Relaxed crystal structures

ZrReFe (Amm2), relaxed in r2SCAN+rVV10:
{"group": "Amm2", "cell": {"a": 8.423, "b": 5.154, "c": 8.893}, "sites": [["Zr", "4c", 0.1909, 0, 0], ["Zr", "4c", 0.3167, 0, 0.3319], ["Re", "2a", 0, 0, 0.4975], ["Re", "2b", 0.5, 0, 0.8326], ["Re", "4d", 0, 0.2478, 0.2501], ["Fe", "4c", 0.2576, 0, 0.666], ["Fe", "4e", 0.5, 0.2472, 0.0777]]}

Zr2Co2In (P4/mbm), relaxed in r2SCAN+rVV10:
{"group": "P4/mbm", "cell": {"a": 7.206, "c": 3.319}, "sites": [["Zr", "4g", 0.1742, 0.6742, 0], ["Co", "4h", 0.3825, 0.8825, 0.5], ["In", "2b", 0, 0, 0.5]]}

ZrMnGe (Pnma), relaxed in r2SCAN+rVV10:
{"group": "Pnma", "cell": {"a": 6.623, "b": 3.9, "c": 7.845}, "sites": [["Zr", "4c", 0.0256, 0.25, 0.1759], ["Mn", "4c", 0.1447, 0.25, 0.5606], ["Ge", "4c", 0.268, 0.25, 0.8714]]}

UZrN2 (R-3m), relaxed in r2SCAN+rVV10:
{"group": "R-3m", "cell": {"a": 3.283, "c": 17.023}, "sites": [["U", "3a", 0, 0, 0], ["Zr", "3b", 0, 0, 0.5], ["N", "6c", 0, 0, 0.2418]]}

Zr9Co7In14 (Fm-3m), relaxed in r2SCAN+rVV10:
{"group": "Fm-3m", "cell": {"a": 13.223}, "sites": [["Zr", "4a", 0, 0, 0], ["Zr", "32f", 0.3787, 0.3787, 0.3787], ["Co", "4b", 0.5, 0.5, 0.5], ["Co", "24e", 0.2773, 0, 0], ["In", "8c", 0.25, 0.25, 0.25], ["In", "48h", 0, 0.1707, 0.1707]]}

Zr5CoSb3 (P63/mcm), relaxed in r2SCAN+rVV10:
{"group": "P6_3/mcm", "cell": {"a": 8.604, "c": 5.754}, "sites": [["Zr", "4d", "1/3", "2/3", 0], ["Zr", "6g", 0.2541, 0, 0.25], ["Co", "2b", 0, 0, 0], ["Sb", "6g", 0.6098, 0, 0.25]]}

Co2ZrAl (Fm-3m), relaxed in r2SCAN+rVV10:
{"group": "Fm-3m", "cell": {"a": 6.063}, "sites": [["Co", "8c", 0.25, 0.25, 0.25], ["Zr", "4a", 0, 0, 0], ["Al", "4b", 0.5, 0.5, 0.5]]}

ZrCoSi (Pnma), relaxed in r2SCAN+rVV10:
{"group": "Pnma", "cell": {"a": 6.431, "b": 3.884, "c": 7.045}, "sites": [["Zr", "4c", 0.0017, 0.25, 0.1951], ["Co", "4c", 0.1494, 0.25, 0.5659], ["Si", "4c", 0.2854, 0.25, 0.8946]]}
